Crystal record: KInH (R-3m)

The starting structure is a guess, made by putting other elements into another crystal's structure, and relaxing or resizing it with learned potentials.

How was it computed?
PBEsol: plane-wave DFT (VASP), gave the structure
PET-MAD-S 1.6: machine-learned potential, relaxed for itself

Computing times, on virtual CPUs of a shared Intel Xeon server
Method | k-points | One run
PBEsol (VASP) | 6×6×6 | not given
OFR2 (VASP) | 6×6×6 | not given
r2SCAN (GPAW) | 6×6×6 | 2 min on 8 CPUs
HSE06 (VASP) | 3×3×3 | not given
PET-MAD-S 1.6 | n/a | under 1 s on 1 CPU
One run is the wall time to compute the 6-atom cell from scratch, at fixed geometry with those k-points, plus any analysis of its bands, orbitals and charges, which differs between methods. Semilocal runs correct the energies, forces and stresses of HSE06 (VASP) for a coarse k-mesh, and a single run's time leaves them out.

Where are the atoms?
The crystal is trigonal, R-3m (No. 166, hexagonal axes), with a = 5.075 Å, c = 20.721 Å. Its sites are H 6c (0, 0, 0.2313); K 6c (0, 0, 0.0997); In 6c (0, 0, 0.3239). K has 4 H at 2.73 to 2.93 Å.

What does the calculation predict?
Property | PBEsol | PET-MAD-S 1.6
Formation energy (eV/atom) | −0.184 | −0.247
Volume per atom (Å³) | 25.68 | 25.92
Bulk modulus (GPa) | 20 | 20
Shear modulus (GPa) | 13 | 13
Debye temperature from elasticity (K) | 218 | 218
Highest TO phonon at Γ (cm⁻¹) | 1219 | 1275

It has no band gap in PBEsol.

What is known of its stability?
At 0 K, PBEsol finds no imaginary vibration at the zone centre.